Relaxed surfaces of PrRe2Al2C (P4/mmm)

Miller indices refer to the conventional cell with roughly a = 4.1 Å, c = 5.7 Å. A slab's termination, or an adsorbate's site, needn't be the most stable one. Unless it was free, the lattice is the bulk crystal's, which may come from another functional.

A (001) slab (12 Al, 6 C, 6 Pr and 12 Re atoms), relaxed in r2SCAN:
36
Lattice="4.1734 0 0 0 8.3468 0 0 0 32.6458" pbc="T T F"
Pr 0 0 8.069
Al 2.087 2.178 8.97
Al 2.087 6.169 8.97
C 0 0 10.646
Re 2.087 0 10.637
Re 0 2.121 10.631
C 0 4.173 10.57
Re 0 6.225 10.631
Re 2.087 4.173 10.662
Al 2.087 2.075 12.154
Al 2.087 6.271 12.154
Pr 0 0 13.454
Pr 0 4.173 13.468
Al 2.087 2.082 14.783
Al 2.087 6.265 14.783
C 0 0 16.324
Re 2.087 0 16.334
Re 0 2.087 16.323
C 0 4.173 16.322
Re 2.087 4.173 16.312
Re 0 6.26 16.323
Al 2.087 2.092 17.863
Al 2.087 6.255 17.863
Pr 0 0 19.178
Pr 0 4.173 19.192
Al 2.087 2.098 20.492
Al 2.087 6.249 20.492
Re 2.087 0 21.984
Re 0 2.052 22.015
C 0 4.173 22
Re 2.087 4.173 22.008
Re 0 6.295 22.015
C 0 0 22.076
Al 2.087 1.996 23.675
Al 2.087 6.351 23.675
Pr 0 4.173 24.576

A (001) slab (6 Al, 3 C, 3 Pr and 6 Re atoms), relaxed in r2SCAN with the first 8 atoms held:
18
Lattice="4.1734 0 0 0 4.1734 0 0 0 31.3338" pbc="T T F"
Al 2.087 2.087 12.163
Pr 0 0 13.475
Al 2.087 2.087 14.787
C 0 0 16.323
Re 2.087 0 16.323
Re 0 2.087 16.323
Al 2.087 2.087 17.859
Pr 0 0 19.171
Pr 0 0 8.073
Al 2.087 2.087 9.008
Re 2.087 0 10.622
Re 0 2.087 10.622
C 0 0 10.686
Al 2.087 2.087 20.479
C 0 0 22.026
Re 2.087 0 22.01
Re 0 2.087 22.01
Al 2.087 2.087 23.509
